Relaxed point defects in Ca4GeN4 (P21/c)

Each is one defect in a periodic cell, named by the atoms that it adds and removes. Nearby atoms may have rearranged, and its site needn't be the most stable one. Unless it was free, the lattice is the bulk crystal's, which may come from another functional.

One interstitial C atom (CCa32Ge8N32, charge +2), loosely relaxed in r2SCAN:
73
Lattice="9.232 -6.027 0.011 -9.232 -6.027 -0.011 4.9414 0 -9.947" pbc="T T T"
N 5.718 -7.489 -9.809
N 5.696 -1.496 -9.809
Ca 10.06 -7.595 -9.527
Ca 0.83 -7.53 -9.503
Ge 2.496 -5.128 -9.468
Ge 11.791 -5.208 -9.425
N -1.092 -6.142 -8.876
N 1.595 -9.692 -8.848
Ca 3.872 -8.647 -8.794
N 1.513 -3.652 -8.815
Ca 3.896 -2.51 -8.753
N 8.017 -5.848 -8.481
Ca -3.531 -5.563 -8.402
Ca 5.156 -5.597 -8.38
C 7.612 -4.732 -8.44
N 2.648 -6.49 -8.128
N 11.621 -6.526 -8.038
Ca 7.111 -2.176 -7.738
Ca 6.944 -8.192 -7.631
Ca 0.294 -5.05 -7.254
Ca 9.887 -4.976 -7.089
N 4.933 -9.522 -6.858
N 4.833 -3.551 -6.842
Ca 1.869 -8.42 -6.503
Ca 1.803 -2.491 -6.527
Ca 3.584 -11.587 -6.163
N -3.395 -6.717 -6.186
N -0.607 -9.074 -6.067
N 5.847 -6.693 -6.133
Ca 3.5 -5.508 -6.078
N -0.77 -3.124 -6.09
Ge 4.856 -8.172 -5.492
Ca 6.641 -4.547 -5.511
Ge 4.85 -2.182 -5.522
Ca -2.663 -4.558 -5.382
N 1.805 -10.461 -5.089
N 1.683 -4.49 -5.131
N 3.213 -7.513 -4.794
N 3.212 -1.505 -4.842
Ca -1.666 -7.496 -4.603
Ca 7.599 -7.469 -4.551
Ge 0.129 -9.829 -4.431
Ge 0.046 -3.841 -4.45
N 5.647 -8.905 -3.87
N 8.378 -5.33 -3.852
N 5.665 -2.928 -3.905
Ca 1.362 -6.467 -3.83
N -0.935 -5.349 -3.806
Ca 1.441 -0.434 -3.789
Ca 3.07 -3.45 -3.467
Ca 3.19 -9.53 -3.424
N 0.007 -8.49 -3.064
N 0.041 -2.484 -3.118
Ca 4.65 -6.921 -2.751
Ca -4.623 -6.959 -2.732
Ca 7.132 -3.964 -2.343
Ca -2.134 -3.891 -2.286
N -6.811 -5.496 -1.88
N 2.472 -5.499 -1.879
Ca 8.598 -6.578 -1.554
Ca -0.844 -6.546 -1.608
Ca 0.995 -9.626 -1.231
N 3.391 -8.356 -1.151
Ca 1.043 -3.492 -1.162
N 3.387 -2.332 -1.191
N -3.238 -5.9 -1.116
N 6.033 -5.944 -1.084
Ge 2.197 -7.008 -0.895
Ge -6.838 -6.875 -0.56
Ca 4.245 -4.374 -0.595
Ca -5.143 -4.505 -0.455
N -0.808 -4.489 -0.211
N -0.726 -10.627 -0.139

One interstitial C atom (CCa32Ge8N32, charge +4), loosely relaxed in r2SCAN:
73
Lattice="9.232 -6.027 0.011 -9.232 -6.027 -0.011 4.9414 0 -9.947" pbc="T T T"
N 5.597 -1.389 -9.863
N 5.718 -7.501 -9.834
Ca 10.014 -7.652 -9.56
Ge 11.953 -5.474 -9.559
Ca 0.729 -7.431 -9.526
Ge 2.573 -5.201 -9.429
N -1.176 -6.065 -8.9
Ca 3.998 -8.428 -8.784
N 8.191 -6.226 -8.833
N 1.588 -3.71 -8.783
Ca 3.85 -2.578 -8.827
Ca 5.656 -5.494 -8.425
Ca -3.575 -5.364 -8.434
N 0.672 -9.463 -8.215
N 2.505 -6.606 -8.107
N 11.663 -6.469 -8.063
Ca 6.776 -1.95 -7.834
Ca 7.101 -8.109 -7.692
C -0.129 -9.188 -7.312
Ca 0.312 -5.1 -7.245
Ca 9.59 -5.635 -7.044
N 4.939 -3.495 -6.9
N 4.758 -9.498 -6.803
Ca 1.871 -2.636 -6.52
Ca 2.237 -8.567 -6.441
N -0.853 -9.028 -6.333
Ca 3.58 -11.618 -6.152
N 5.901 -6.671 -6.172
N -3.392 -6.647 -6.169
Ca 3.524 -5.538 -6.204
N -0.665 -3.083 -6.091
Ge 4.931 -8.129 -5.468
Ge 4.884 -2.163 -5.531
Ca 6.557 -4.556 -5.43
Ca -2.62 -4.514 -5.424
N 1.72 -10.533 -5.148
N 1.757 -4.514 -5.104
N 3.242 -1.551 -4.865
N 3.298 -7.482 -4.754
Ca -1.654 -7.435 -4.572
Ca 7.604 -7.522 -4.547
Ge 0.113 -3.849 -4.45
Ge 0.27 -10.01 -4.174
N 5.714 -8.903 -3.878
N 8.332 -5.355 -3.89
N 5.717 -2.881 -3.927
Ca 1.466 -6.473 -3.759
N -0.885 -5.348 -3.838
Ca 1.528 -0.59 -3.795
Ca 3.297 -9.561 -3.398
Ca 3.192 -3.555 -3.417
N 0.014 -8.52 -3.153
N 0.042 -2.475 -3.12
Ca -4.589 -6.977 -2.718
Ca 4.588 -6.918 -2.715
Ca -2.106 -3.93 -2.288
Ca 7.073 -3.912 -2.314
N -6.858 -5.472 -1.927
N 2.481 -5.475 -1.834
Ca 8.7 -6.543 -1.714
Ca -0.675 -6.488 -1.563
Ca 1.096 -9.452 -1.202
N 3.384 -8.374 -1.212
Ca 1.037 -3.466 -1.224
N 3.353 -2.312 -1.16
N -3.179 -5.912 -1.114
N 6.027 -5.88 -1.102
Ge -6.886 -6.824 -0.589
Ge 2.421 -6.871 -0.547
Ca -5.106 -4.48 -0.462
Ca 4.039 -4.488 -0.346
N -0.724 -4.545 -0.152
N -0.847 -10.429 -0.134

One interstitial C atom (CCa32Ge8N32, charge -2), loosely relaxed in r2SCAN:
73
Lattice="9.232 -6.027 0.011 -9.232 -6.027 -0.011 4.9414 0 -9.947" pbc="T T T"
N 5.68 -7.515 -9.761
N 5.661 -1.468 -9.803
Ca 0.809 -7.559 -9.584
Ca 10.066 -7.562 -9.505
Ge 2.602 -5.225 -9.4
Ge 11.765 -5.147 -9.399
N -1.083 -6.088 -8.907
N 1.599 -3.686 -8.855
N 1.542 -9.685 -8.763
N 8.129 -6.126 -8.809
Ca 3.908 -2.555 -8.765
Ca 3.872 -8.544 -8.74
Ca -3.635 -5.499 -8.414
Ca 5.662 -5.498 -8.372
N 11.747 -6.514 -8.062
N 2.449 -6.538 -8.02
Ca -2.14 -8.099 -7.721
Ca 7.06 -8.122 -7.63
Ca 0.359 -5.051 -7.313
Ca 9.598 -5.1 -7.217
N 4.924 -9.547 -6.895
N 4.934 -3.527 -6.867
Ca 1.741 -8.482 -6.536
Ca 1.848 -2.472 -6.523
N -3.335 -6.717 -6.233
Ca 3.528 -5.547 -6.166
Ca 3.569 -11.502 -6.092
N -0.744 -9.149 -6.076
N 5.833 -6.671 -6.136
N -0.641 -3.072 -6.096
Ge 4.851 -8.196 -5.513
Ge 4.891 -2.144 -5.542
Ca -2.633 -4.604 -5.397
Ca 6.588 -4.55 -5.399
N 1.679 -10.534 -5.146
N 1.818 -4.42 -5.109
N 3.169 -7.52 -4.885
N 3.246 -1.478 -4.862
Ca -1.632 -7.48 -4.555
Ca 7.541 -7.544 -4.487
Ge 0.142 -3.82 -4.467
Ge 0.055 -9.884 -4.445
N -0.778 -5.371 -3.872
N 5.685 -2.866 -3.913
C 5.635 -9.015 -3.815
Ca 1.455 -6.424 -3.793
N 8.292 -5.344 -3.779
Ca 1.42 -0.46 -3.785
N -4.089 -4.36 -3.561
Ca 3.042 -9.51 -3.424
Ca 3.237 -3.364 -3.394
N 0.037 -8.519 -3.104
N 0.087 -2.466 -3.125
Ca -4.544 -6.541 -2.879
Ca 4.559 -6.925 -2.666
Ca -2.109 -4.071 -2.302
Ca 7.08 -3.888 -2.262
N -6.881 -5.485 -1.868
N 2.421 -5.51 -1.824
Ca -0.604 -6.541 -1.542
Ca 8.525 -6.526 -1.547
Ca 1.038 -9.504 -1.17
Ca 1.042 -3.461 -1.217
N 3.369 -8.354 -1.101
N 5.994 -5.844 -1.072
N 3.34 -2.332 -1.141
N -3.035 -6.05 -1.046
Ge -6.862 -6.845 -0.558
Ca -5.021 -4.471 -0.61
Ge 2.385 -6.868 -0.486
Ca 4.085 -4.468 -0.397
N -0.769 -10.534 -0.158
N -0.684 -4.564 -0.106

One interstitial C atom (CCa32Ge8N32, charge +3, atomic moments summing to 0.5 μB), loosely relaxed in r2SCAN:
73
Lattice="9.232 -6.027 0.011 -9.232 -6.027 -0.011 4.9414 0 -9.947" pbc="T T T"
N 5.633 -1.417 -9.86
N 5.768 -7.51 -9.841
Ca 10.104 -7.624 -9.6
Ca 0.753 -7.468 -9.55
Ge 11.851 -5.229 -9.527
Ge 2.595 -5.215 -9.444
Ca 4.034 -8.481 -8.855
N 8.239 -6.238 -8.86
N -1.161 -6.064 -8.898
N 1.616 -3.724 -8.781
Ca 3.873 -2.565 -8.82
Ca -3.641 -5.41 -8.463
Ca 5.696 -5.502 -8.428
N 0.322 -9.332 -8.106
N 2.53 -6.641 -8.143
N 11.716 -6.461 -8.092
Ca 6.803 -1.931 -7.803
Ca 7.139 -8.11 -7.714
Ca 0.326 -5.105 -7.255
C -0.326 -9.139 -7.084
Ca 9.633 -5.598 -7.107
N 4.944 -3.501 -6.89
N 4.771 -9.516 -6.845
Ca 2.238 -8.595 -6.525
Ca 1.861 -2.623 -6.53
N 5.908 -6.685 -6.191
Ca 3.515 -5.553 -6.244
Ca 3.568 -11.626 -6.149
N -3.404 -6.656 -6.126
N -0.659 -3.094 -6.1
N -0.972 -9.022 -6.049
Ge 4.932 -8.148 -5.508
Ca -2.606 -4.524 -5.457
Ge 4.864 -2.172 -5.515
Ca 6.509 -4.579 -5.367
N 1.692 -10.512 -5.17
N 1.764 -4.524 -5.124
N 3.212 -1.548 -4.864
N 3.292 -7.502 -4.81
Ca 7.621 -7.518 -4.557
Ge 0.124 -3.851 -4.459
Ca -1.733 -7.411 -4.444
Ge 0.229 -9.979 -4.198
N 5.718 -8.918 -3.918
N 8.332 -5.352 -3.854
N 5.658 -2.906 -3.892
Ca 1.475 -6.492 -3.79
N -0.869 -5.344 -3.843
Ca 1.486 -0.566 -3.771
Ca 3.301 -9.558 -3.429
Ca 3.18 -3.552 -3.414
N 0.019 -8.508 -3.126
N 0.042 -2.486 -3.125
Ca -4.636 -6.963 -2.714
Ca 4.606 -6.914 -2.733
Ca -2.101 -3.942 -2.313
Ca 7.08 -3.914 -2.279
N -6.76 -5.478 -1.95
N 2.488 -5.481 -1.847
Ca -0.606 -6.486 -1.553
Ca 8.579 -6.539 -1.626
Ca 1.137 -9.481 -1.227
N 3.429 -8.379 -1.238
N 6.1 -5.935 -1.152
Ca 1.049 -3.451 -1.227
N 3.357 -2.311 -1.175
N -3.158 -5.915 -1.133
Ge 2.469 -6.884 -0.562
Ge -6.871 -6.819 -0.592
Ca -5.078 -4.475 -0.459
Ca 4.075 -4.469 -0.35
N -0.724 -10.504 -0.213
N -0.698 -4.549 -0.15

One interstitial C atom (CCa80Ge20N80), loosely relaxed in r2SCAN:
181
Lattice="-4.9414 6.027 9.947 9.232 12.054 0.011 -4.2906 12.054 -9.958" pbc="T T T"
N 1.569 20.436 -8.781
Ca 3.893 21.569 -8.729
Ca -3.659 12.562 -8.427
N 2.487 17.571 -8.067
Ca -2.141 16.013 -7.7
Ca 0.349 19.025 -7.249
N -4.329 14.533 -6.921
N 4.925 20.56 -6.849
Ca 1.785 15.597 -6.507
Ca 1.796 21.616 -6.512
N -3.377 11.361 -6.185
N -3.39 17.448 -6.202
Ca 3.516 18.558 -6.16
N -0.713 20.993 -6.069
Ca 3.533 24.592 -6.123
N -0.751 14.969 -6.049
Ge -4.359 15.931 -5.646
Ca -2.634 13.45 -5.498
Ge 4.866 21.932 -5.519
Ca -2.629 7.5 -5.421
Ca -2.636 19.562 -5.426
N 1.677 25.604 -5.167
N 1.721 13.592 -5.123
N 1.738 19.625 -5.101
N 3.213 16.563 -4.822
N 3.219 22.586 -4.844
Ca -1.635 10.57 -4.552
Ca -1.666 16.621 -4.511
Ge 0.092 8.198 -4.448
Ge 0.07 14.227 -4.437
Ge 0.086 20.261 -4.44
N -3.557 9.168 -3.906
N 5.657 15.178 -3.874
N -0.9 6.705 -3.81
Ca 1.426 11.599 -3.778
N -0.902 12.715 -3.829
C -3.643 15.12 -3.774
Ca 1.435 17.638 -3.759
N -0.904 18.748 -3.822
Ca 1.416 23.613 -3.784
N -4.054 13.921 -3.525
Ca -6.374 14.555 -3.409
Ca 3.142 14.564 -3.433
Ca 3.204 20.647 -3.405
N 0.034 9.56 -3.104
N 0.023 15.583 -3.095
N 0.002 21.622 -3.101
Ca -4.574 11.328 -2.789
Ca 4.593 11.126 -2.69
Ca 4.59 17.155 -2.69
Ca -4.695 17.241 -2.64
Ca -2.137 8.134 -2.282
Ca 7.109 14.14 -2.278
Ca -2.131 20.169 -2.282
Ca -2.033 14.046 -2.151
N 2.457 6.561 -1.873
N 2.448 12.572 -1.865
N -6.771 18.612 -1.881
N 2.454 18.615 -1.86
N 2.375 24.649 -1.869
Ca -0.689 5.533 -1.556
Ca -0.644 11.49 -1.532
Ca -0.726 17.553 -1.54
Ca -0.655 23.612 -1.539
Ca 1.048 8.568 -1.196
N 3.381 9.713 -1.158
Ca 1.065 14.607 -1.184
N 3.361 15.745 -1.156
Ca 1.036 20.635 -1.205
N 3.37 21.795 -1.192
N 6.048 12.167 -1.096
N -5.876 15.761 -1.147
N -3.225 18.244 -1.079
N 6.042 18.192 -1.086
N -3.179 24.224 -1.095
Ca 1.025 26.667 -1.131
N -3.071 12.049 -1.047
Ca -5.048 13.605 -0.555
Ge 2.39 5.2 -0.537
Ge 2.395 11.208 -0.525
Ge -6.859 17.259 -0.523
Ge 2.375 17.252 -0.528
Ge 2.384 23.279 -0.543
Ca 4.13 7.579 -0.432
Ca 4.124 13.601 -0.438
Ca 4.113 19.637 -0.431
Ca -5.124 19.653 -0.405
N 8.485 13.558 -0.166
N -0.748 7.523 -0.148
N -0.698 13.509 -0.107
N -0.757 19.579 -0.149
N -0.747 25.605 -0.132
N 0.741 4.557 0.129
N 0.725 16.602 0.142
N 0.717 28.669 0.141
N 0.757 10.546 0.164
N 0.743 22.617 0.156
Ca -4.131 10.506 0.4
Ca 5.121 10.521 0.442
Ca -4.122 16.54 0.436
Ca 5.094 16.549 0.442
Ca -4.113 22.583 0.432
Ge -2.393 6.873 0.53
Ge 6.847 12.906 0.533
Ge -2.405 18.947 0.539
Ge -2.389 24.958 0.54
Ge -2.353 12.838 0.565
N 3.189 5.932 1.095
N 3.193 11.947 1.098
N -6.041 11.977 1.056
N -3.344 14.384 1.104
N -6.064 17.995 1.103
N 3.171 17.984 1.103
Ca -1.052 3.491 1.156
N -3.377 8.37 1.161
Ca -1.055 9.513 1.2
N 5.858 14.41 1.155
Ca -1.041 15.514 1.2
N -3.38 20.445 1.196
Ca -1.043 21.568 1.209
Ca 0.683 6.552 1.531
Ca 0.659 18.602 1.54
Ca 0.713 12.561 1.562
Ca 0.683 24.622 1.551
N -2.456 5.506 1.875
N -2.476 11.518 1.931
N 6.804 11.554 1.877
N -2.449 17.564 1.864
Ca 2.125 9.969 2.283
Ca -7.097 15.999 2.258
Ca 2.109 16.014 2.281
Ca 2.131 22.035 2.272
Ca -4.592 13 2.646
Ca 4.646 12.983 2.69
Ca -4.591 19.016 2.708
Ca 4.635 19.024 2.698
N -0.033 8.526 3.104
N -0.036 14.555 3.118
N -0.021 20.575 3.109
Ca -3.155 9.575 3.422
Ca -3.13 15.572 3.428
Ca 6.075 15.575 3.411
Ca -1.424 6.517 3.763
N 0.897 11.383 3.816
Ca -1.429 12.517 3.788
N 0.902 17.419 3.825
Ca -1.433 18.554 3.774
N 0.907 23.438 3.813
N -5.638 14.96 3.864
N 3.547 14.962 3.869
N 3.579 20.99 3.883
Ge -0.093 9.885 4.445
Ge -0.082 21.941 4.445
Ca 1.629 13.528 4.544
Ge -0.083 15.92 4.454
Ca 1.653 19.556 4.537
N -3.203 7.555 4.827
N -3.202 13.587 4.831
N -1.67 4.471 5.139
N -1.734 10.534 5.13
N -1.732 16.566 5.121
Ca 2.623 10.585 5.418
Ca 2.65 16.608 5.419
Ca 2.641 22.642 5.413
Ge -4.854 8.205 5.497
Ge 4.335 14.201 5.478
N 0.705 9.144 6.07
N 3.355 12.722 6.141
N 0.722 15.188 6.082
N 3.406 18.747 6.14
Ca -3.511 5.588 6.164
Ca -3.513 11.599 6.172
Ca -1.792 8.552 6.522
Ca -1.799 14.568 6.525
N -4.914 9.567 6.834
N 4.398 15.565 6.823
Ca -0.344 11.133 7.255
Ca 2.165 14.129 7.68
Ca 3.604 17.579 8.408
Ca -3.897 8.589 8.739
N -1.566 9.725 8.79

One interstitial C atom (CCa80Ge20N80, charge -1, atomic moments summing to 0.5 μB), relaxed in r2SCAN:
181
Lattice="-4.9414 6.027 9.947 9.232 12.054 0.011 -4.2906 12.054 -9.958" pbc="T T T"
N 1.571 20.435 -8.779
Ca 3.9 21.573 -8.734
Ca -3.636 12.57 -8.41
N 2.488 17.573 -8.064
Ca -2.165 16.005 -7.657
Ca 0.353 19.024 -7.243
N -4.317 14.545 -6.901
N 4.931 20.56 -6.859
Ca 1.794 15.595 -6.511
Ca 1.808 21.622 -6.507
N -3.356 11.354 -6.2
N -3.404 17.436 -6.156
Ca 3.524 18.565 -6.16
N -0.71 14.969 -6.063
N -0.707 20.989 -6.063
Ca 3.551 24.613 -6.104
Ge -4.382 15.914 -5.569
Ge 4.879 21.938 -5.528
Ca -2.62 7.504 -5.43
Ca -2.638 13.457 -5.431
Ca -2.631 19.545 -5.41
N 1.674 25.608 -5.161
N 1.758 13.591 -5.136
N 1.752 19.637 -5.097
N 3.224 16.571 -4.826
N 3.232 22.595 -4.848
Ca -1.621 10.574 -4.56
Ge 0.102 8.196 -4.453
Ca -1.666 16.577 -4.495
Ge 0.106 14.226 -4.448
Ge 0.096 20.261 -4.432
N -3.546 9.166 -3.919
N 5.662 15.184 -3.876
N -0.893 6.705 -3.814
Ca 1.444 11.599 -3.784
N -0.834 12.696 -3.841
C -3.622 15.089 -3.782
Ca 1.443 17.645 -3.765
N -0.892 18.749 -3.808
Ca 1.423 23.625 -3.784
N -4.084 13.809 -3.53
Ca -6.288 14.565 -3.428
Ca 3.135 14.577 -3.433
Ca 3.236 20.681 -3.397
N 0.051 9.554 -3.108
N 0.094 15.586 -3.115
N 0.005 21.627 -3.097
Ca -4.545 11.458 -2.848
Ca 4.601 11.127 -2.689
Ca -4.673 17.19 -2.671
Ca 4.591 17.159 -2.691
Ca -2.131 8.142 -2.29
Ca 7.111 14.14 -2.278
Ca -2.123 20.166 -2.276
Ca -2.072 14.011 -2.226
N 2.458 6.557 -1.869
N 2.46 12.567 -1.863
N -6.79 18.617 -1.879
N 2.459 18.607 -1.855
N 2.357 24.642 -1.86
Ca -0.686 5.534 -1.553
Ca -0.625 11.503 -1.535
Ca -0.713 17.547 -1.546
Ca -0.645 23.614 -1.539
Ca 1.053 8.566 -1.194
N 3.391 9.71 -1.157
Ca 1.06 14.6 -1.191
N 3.375 15.741 -1.15
Ca 1.045 20.633 -1.208
N 3.361 21.781 -1.176
Ca 1.031 26.672 -1.159
N 6.056 12.164 -1.092
N -5.879 15.758 -1.141
N -3.217 18.237 -1.089
N 6.045 18.202 -1.096
N -3.183 24.221 -1.09
N -3.05 12.03 -1.044
Ca -5.04 13.607 -0.581
Ge 2.388 5.199 -0.525
Ge 2.405 11.205 -0.521
Ge 2.384 17.244 -0.527
Ge -6.857 17.261 -0.528
Ge 2.384 23.274 -0.545
Ca 4.131 7.576 -0.427
Ca 4.13 13.6 -0.435
Ca -5.119 19.643 -0.422
Ca 4.112 19.634 -0.428
N 8.489 13.56 -0.156
N -0.742 7.525 -0.148
N -0.686 13.502 -0.105
N -0.746 19.57 -0.149
N -0.746 25.609 -0.136
N 0.737 4.558 0.139
N -8.511 16.618 0.132
N 0.734 16.596 0.143
N 0.768 10.543 0.168
N 0.74 22.617 0.16
Ca -4.127 10.501 0.38
Ca 5.128 10.52 0.446
Ca -4.115 16.537 0.423
Ca 5.104 16.55 0.438
Ca -4.122 22.578 0.443
Ge -2.39 6.877 0.523
Ge 6.853 12.907 0.54
Ge -2.397 18.939 0.531
Ge -2.386 24.958 0.54
Ge -2.342 12.835 0.557
N 3.182 5.935 1.105
N 3.202 11.943 1.103
N -6.032 11.974 1.051
N -3.339 14.378 1.103
N -6.052 17.993 1.093
N 3.18 17.98 1.107
Ca -1.047 3.49 1.18
N -3.373 8.37 1.163
Ca -1.049 9.515 1.2
N 5.859 14.411 1.152
Ca -1.036 15.507 1.19
N -3.37 20.441 1.179
Ca -1.04 21.564 1.203
Ca 0.676 6.547 1.548
Ca 0.668 18.597 1.537
Ca 0.691 24.628 1.54
Ca 0.721 12.557 1.565
N -2.451 5.511 1.86
N -2.468 11.515 1.931
N 6.803 11.559 1.887
N -2.44 17.558 1.857
Ca -7.085 15.993 2.242
Ca 2.132 9.962 2.292
Ca 2.116 16.012 2.282
Ca 2.138 22.039 2.266
Ca -4.582 12.992 2.634
Ca 4.654 12.987 2.696
Ca -4.593 19.021 2.701
Ca 4.641 19.022 2.702
N -0.019 8.524 3.103
N -0.026 14.55 3.112
N -0.014 20.578 3.104
Ca -3.156 9.576 3.419
Ca -3.125 15.57 3.42
Ca 6.069 15.581 3.417
Ca -1.431 6.5 3.766
N 0.904 11.379 3.82
Ca -1.421 12.512 3.788
N 0.905 17.417 3.822
Ca -1.421 18.548 3.766
N 0.914 23.442 3.809
N -5.626 14.957 3.859
N 3.546 14.964 3.875
N 3.578 20.995 3.883
Ge -0.085 9.878 4.448
Ge -0.079 15.913 4.449
Ge -0.076 21.945 4.44
Ca 1.64 13.526 4.546
Ca 1.654 19.559 4.535
N -3.207 7.565 4.827
N -3.192 13.58 4.83
N -1.745 4.502 5.09
N -1.727 10.528 5.132
N -1.725 16.557 5.115
Ca 2.631 10.582 5.424
Ca 2.642 16.613 5.419
Ca 2.643 22.646 5.411
Ge -4.855 8.21 5.498
Ge 4.341 14.213 5.492
N 0.71 9.142 6.076
N 3.359 12.724 6.143
N 0.72 15.182 6.079
N 3.396 18.755 6.134
Ca -3.516 5.582 6.161
Ca -3.507 11.595 6.175
Ca -1.792 8.536 6.522
Ca -1.795 14.566 6.524
N -4.917 9.57 6.838
N 4.344 15.577 6.837
Ca -0.343 11.123 7.263
Ca 2.167 14.132 7.681
Ca 3.615 17.584 8.408
Ca -3.898 8.593 8.747
N -1.57 9.724 8.795

One interstitial C atom (CCa80Ge20N80, charge +1, atomic moments summing to 0.5 μB), loosely relaxed in r2SCAN:
181
Lattice="-4.9414 6.027 9.947 9.232 12.054 0.011 -4.2906 12.054 -9.958" pbc="T T T"
N 1.568 20.427 -8.775
Ca 3.887 21.559 -8.726
Ca -3.657 12.539 -8.431
N 2.487 17.561 -8.064
Ca -2.124 15.994 -7.714
Ca 0.35 19.02 -7.245
N -4.292 14.538 -6.895
N 4.925 20.561 -6.844
Ca 1.804 15.59 -6.513
Ca 1.792 21.608 -6.509
N -3.384 11.365 -6.171
N -3.375 17.425 -6.166
Ca 3.515 18.553 -6.159
N -0.713 20.99 -6.062
Ca 3.521 24.581 -6.128
N -0.743 14.97 -6.048
Ge -4.433 15.972 -5.726
Ca -2.582 13.426 -5.516
Ge 4.862 21.927 -5.511
Ca -2.631 7.497 -5.414
Ca -2.636 19.569 -5.418
N 1.676 25.595 -5.171
N 1.727 13.597 -5.113
N 1.736 19.614 -5.099
N 3.212 16.557 -4.815
N 3.216 22.584 -4.838
Ca -1.638 10.56 -4.538
Ca -1.644 16.636 -4.537
Ge 0.093 8.195 -4.443
Ge 0.077 14.225 -4.436
Ge 0.086 20.256 -4.437
N -3.565 9.162 -3.895
N 5.657 15.174 -3.871
N -0.899 6.702 -3.806
Ca 1.433 11.594 -3.775
N -0.899 12.709 -3.837
C -3.685 15.071 -3.757
Ca 1.436 17.629 -3.759
N -0.905 18.741 -3.829
Ca 1.412 23.607 -3.778
N -4.073 13.913 -3.519
Ca 3.173 14.547 -3.429
Ca -6.446 14.581 -3.398
Ca 3.185 20.624 -3.41
N 0.035 9.556 -3.098
N -0.043 15.57 -3.076
N 0.003 21.613 -3.096
Ca -4.593 11.268 -2.768
Ca 4.597 11.118 -2.687
Ca 4.593 17.153 -2.691
Ca -4.734 17.27 -2.641
Ca -2.133 8.12 -2.277
Ca 7.106 14.134 -2.276
Ca -2.127 20.164 -2.279
Ca -1.955 14.021 -2.139
N 2.453 6.551 -1.865
N 2.448 12.567 -1.86
N -6.77 18.602 -1.884
N 2.448 18.611 -1.86
N 2.374 24.649 -1.865
Ca -0.68 5.526 -1.553
Ca -0.631 11.459 -1.522
Ca -0.699 17.562 -1.533
Ca -0.66 23.601 -1.534
Ca 1.05 8.558 -1.191
N 3.382 9.704 -1.156
Ca 1.079 14.603 -1.178
N 3.362 15.74 -1.16
N -5.868 15.761 -1.157
Ca 1.04 20.635 -1.199
N 3.375 21.796 -1.192
N -3.086 12.074 -1.063
N 6.048 12.163 -1.088
N -3.219 18.217 -1.091
N 6.047 18.185 -1.082
N -3.184 24.217 -1.09
Ca 1.016 26.656 -1.12
Ge 2.386 5.193 -0.529
Ge 2.397 11.2 -0.522
Ca -5.058 13.602 -0.541
Ge 2.38 17.248 -0.526
Ge -6.859 17.251 -0.521
Ge 2.382 23.278 -0.538
Ca 4.125 7.571 -0.422
Ca 4.124 13.593 -0.429
Ca -5.124 19.648 -0.405
Ca 4.117 19.635 -0.434
N -0.743 7.512 -0.139
N -0.693 13.501 -0.112
N 8.486 13.546 -0.148
N -0.753 19.571 -0.149
N -0.751 25.598 -0.128
N 0.738 4.542 0.147
N 0.732 16.596 0.147
N 0.719 28.659 0.144
N 0.761 10.536 0.17
N 0.744 22.615 0.159
Ca -4.125 10.505 0.405
Ca 5.12 10.509 0.444
Ca -4.122 16.533 0.438
Ca 5.095 16.545 0.435
Ca -4.115 22.575 0.434
Ge -2.391 6.866 0.533
Ge 6.842 12.898 0.541
Ge -2.398 18.933 0.534
Ge -2.392 24.95 0.545
Ge -2.355 12.845 0.561
N 3.182 5.922 1.108
N 3.194 11.937 1.1
N -6.038 11.973 1.059
N -3.343 14.384 1.11
N -6.067 17.992 1.105
N 3.178 17.979 1.101
Ca -1.063 3.479 1.156
N -3.373 8.365 1.166
Ca -1.048 9.501 1.21
N 5.859 14.404 1.172
Ca -1.037 15.513 1.204
N -3.379 20.432 1.179
Ca -1.042 21.562 1.204
Ca 0.681 6.543 1.534
Ca 0.666 18.6 1.545
Ca 0.711 12.55 1.565
Ca 0.681 24.616 1.557
N -2.453 5.498 1.883
N -2.468 11.514 1.915
N 6.801 11.545 1.885
N -2.451 17.561 1.867
Ca 2.131 9.962 2.286
Ca -7.098 15.991 2.271
Ca 2.106 16.007 2.284
Ca 2.13 22.038 2.279
Ca -4.595 13.002 2.653
Ca 4.637 12.961 2.694
Ca -4.57 19.004 2.7
Ca 4.622 19.028 2.697
N -0.028 8.51 3.11
N -0.037 14.549 3.121
N -0.027 20.573 3.111
Ca -3.168 9.579 3.424
Ca -3.126 15.569 3.433
Ca 6.009 15.58 3.407
Ca -1.449 6.554 3.757
N 0.894 11.373 3.817
Ca -1.432 12.514 3.784
N 0.904 17.415 3.827
Ca -1.428 18.549 3.778
N 0.902 23.438 3.819
N -5.641 14.96 3.873
N 3.545 14.953 3.872
N 3.573 20.988 3.888
Ge -0.095 9.878 4.447
Ge -0.082 21.938 4.447
Ca 1.624 13.52 4.545
Ge -0.081 15.915 4.455
Ca 1.65 19.552 4.543
N -3.211 7.556 4.83
N -3.203 13.582 4.833
N -1.672 4.469 5.138
N -1.737 10.529 5.128
N -1.728 16.562 5.125
Ca 2.621 10.579 5.423
Ca 2.646 16.601 5.422
Ca 2.639 22.641 5.418
Ge -4.862 8.206 5.502
Ge 4.33 14.189 5.479
N 0.699 9.135 6.075
N 3.352 12.715 6.147
N 0.725 15.182 6.084
N 3.407 18.741 6.147
Ca -3.53 5.596 6.165
Ca -3.514 11.597 6.174
Ca -1.803 8.559 6.528
Ca -1.796 14.563 6.527
N -4.915 9.563 6.841
N 4.427 15.556 6.816
Ca -0.346 11.125 7.264
Ca 2.15 14.112 7.687
Ca 3.597 17.574 8.419
Ca -3.9 8.58 8.746
N -1.575 9.715 8.802
